Relaxed point defects in Sc3Ge2 (P4/mbm)

Each is one defect in a periodic cell, named by the atoms that it adds and removes. Nearby atoms may have rearranged, and its site needn't be the most stable one. Unless it was free, the lattice is the bulk crystal's, which may come from another functional.

One interstitial P atom (Ge8PSc12, net moment 2.4 μB), relaxed in r2SCAN with the lattice free:
21
Lattice="0 0.0001 -8.1851 -7.1176 -0.0002 20.4626 0 7.1178 -20.4626" pbc="T T T"
Sc -2.266 5.895 -18.417
Ge -0.928 4.43 -16.31
Sc -2.399 5.855 -14.325
Ge -0.928 4.43 -12.339
Ge -4.423 6.189 -12.218
Sc -1.262 2.406 -10.232
Sc -3.555 3.562 -8.186
Ge -4.423 6.189 -8.247
Sc -1.222 2.272 -6.14
Sc -3.555 3.562 -4.094
Sc -5.848 4.717 -2.047
Ge -2.686 0.934 -0.062
Sc -4.71 1.269 2.045
Sc -5.888 4.851 2.045
Ge -6.182 2.693 4.031
Ge -2.686 0.934 4.152
Sc -4.844 1.229 6.138
Ge -6.182 2.693 8.245
P -7.114 0.003 14.323
Sc -7.114 0.003 16.719
Sc -7.114 0.003 20.111
